Relaxed structures: P63/mmc Ru(0001) on R-3m Bi2Se3(0001)

7 cells of Ru(0001) on 3 of Bi2Se3(0001), with [1-540] along [10-10]; the film is strained by +0.6% and +0.6% in the plane and −0.1% along its normal. The learned potential PET-MAD placed the film on the substrate, for up to three pairs of terminations. DFT then relaxed up to 6 Å on each side of the interface, with the rest of the substrate held and the rest of the film rigid, and the same atoms of each slab alone.

The strained slab of P63/mmc Ru(0001) alone (Ru42), relaxed in r2SCAN+rVV10:
42
Lattice="0 7.1838 0 -6.2213 -3.5919 0 0 0 24" pbc="T T F"
Ru -5.032 -2.225 6.765
Ru -3.255 -0.172 6.765
Ru -5.921 0.341 6.765
Ru -1.477 1.88 6.765
Ru -4.143 2.393 6.765
Ru -2.366 4.446 6.765
Ru -0.589 6.498 6.765
Ru -3.553 -1.712 8.795
Ru -6.219 -1.198 8.795
Ru -1.776 0.341 8.795
Ru -4.442 0.854 8.795
Ru -2.664 2.907 8.795
Ru -5.331 3.42 8.795
Ru -0.887 4.959 8.795
Ru -5.036 -2.226 10.916
Ru -3.259 -0.174 10.916
Ru -5.925 0.339 10.916
Ru -1.481 1.879 10.916
Ru -4.147 2.392 10.916
Ru -2.37 4.444 10.916
Ru -0.592 6.497 10.916
Ru -3.555 -1.715 13.054
Ru -1.778 0.338 13.054
Ru -4.444 0.851 13.054
Ru 0 2.39 13.054
Ru -2.667 2.903 13.054
Ru -5.333 3.416 13.054
Ru -0.889 4.956 13.054
Ru -5.035 -2.228 15.2
Ru -3.258 -0.175 15.2
Ru -5.924 0.338 15.2
Ru -1.48 1.877 15.2
Ru -4.146 2.391 15.2
Ru -2.369 4.443 15.2
Ru -0.591 6.496 15.2
Ru -3.554 -1.716 17.247
Ru -6.221 -1.203 17.247
Ru -1.777 0.337 17.247
Ru -4.443 0.85 17.247
Ru -2.666 2.902 17.247
Ru -5.332 3.416 17.247
Ru -0.888 4.955 17.247
